Computed properties of IrHgSe4 (P2/m)

IrHgSe4 was modelled from IrAuS4 (P2/m; itself a constructed crystal) by replacing Au by Hg, then replacing S by Se.

How was it computed?
Our DFT code relaxed the cell in PBEsol, with our DFT code's soft PAW datasets, plane waves to 420 eV, Gaussian smearing of 0.1 eV. That geometry also served for the hybrid HSE06 (our DFT code). A copy was also relaxed with the machine-learned potential SevenNet-0.

Computing times, on virtual CPUs of a shared AMD EPYC server
Method | k-points | One run
PBEsol (our DFT code) | 8×10×5 | 81 s on 1 CPU
r2SCAN (VASP) | 8×10×5 | not given
HSE06 (our DFT code) | 7×8×4 | 1.7 min on 4 CPUs
RPA@r2SCAN (VASP) | n/a | not given
SevenNet-0 | n/a | under 1 s on 1 CPU
One run is the wall time to compute the 6-atom cell from scratch, at fixed geometry with those k-points, plus any analysis of its bands, orbitals and charges, which differs between methods. The RPA's time for a cell covers about twenty starts of its program, on the primitive cell and several k-meshes, which count as one run.

HSE06 tends to make a metal's bands too wide and its moments too large, so a GGA is often nearer to measurement. The density of states is a broadened average over interpolated bands, and can be 20% or more from the value at the Fermi level itself.

Where are the atoms?
data_IrHgSe4
_symmetry_space_group_name_H-M 'P2/m'
_symmetry_Int_Tables_number 10
_cell_length_a 4.76
_cell_length_b 3.797
_cell_length_c 7.308
_cell_angle_alpha 90
_cell_angle_beta 95.47
_cell_angle_gamma 90
loop_
_atom_site_label
_atom_site_fract_x
_atom_site_fract_y
_atom_site_fract_z
Se1 0.2823 0 0.3956
Se2 0.7515 0.5 0.1898
Ir1 0 0.5 0.5
Hg1 0 0 0

What does the calculation predict?
Property | Method and value
Formation energy (eV/atom) | PBEsol gives −0.197, SevenNet-0 gives −0.176
Volume per atom (Å³) | PBEsol gives 21.91, SevenNet-0 gives 24.34
Bulk modulus (GPa) | PBEsol gives 50
Density of states at E_F (states/eV per atom) | PBEsol gives 0.45, HSE06 gives 0.38
Shear modulus (GPa) | PBEsol gives 27
Debye temperature from elasticity (K) | PBEsol gives 205
Highest phonon at Γ (cm⁻¹) | PBEsol gives 242, SevenNet-0 gives 195

It has no band gap in PBEsol, and the states at the Fermi level are mainly Se p. It has none in HSE06 either.

What is known of its stability?
At 0 K, PBEsol finds no imaginary vibration at the zone centre, though SevenNet-0 finds almost no stiffness against one strain. The RPA's numerical error is about 5 meV per atom in a crystal with a clear gap and 15 in one without, or at times three times that, so it doesn't resolve smaller differences. In RPA@r2SCAN (VASP), at the PBEsol geometry and so with some strain energy, this crystal's formation energy from the elements is −0.186 eV/atom.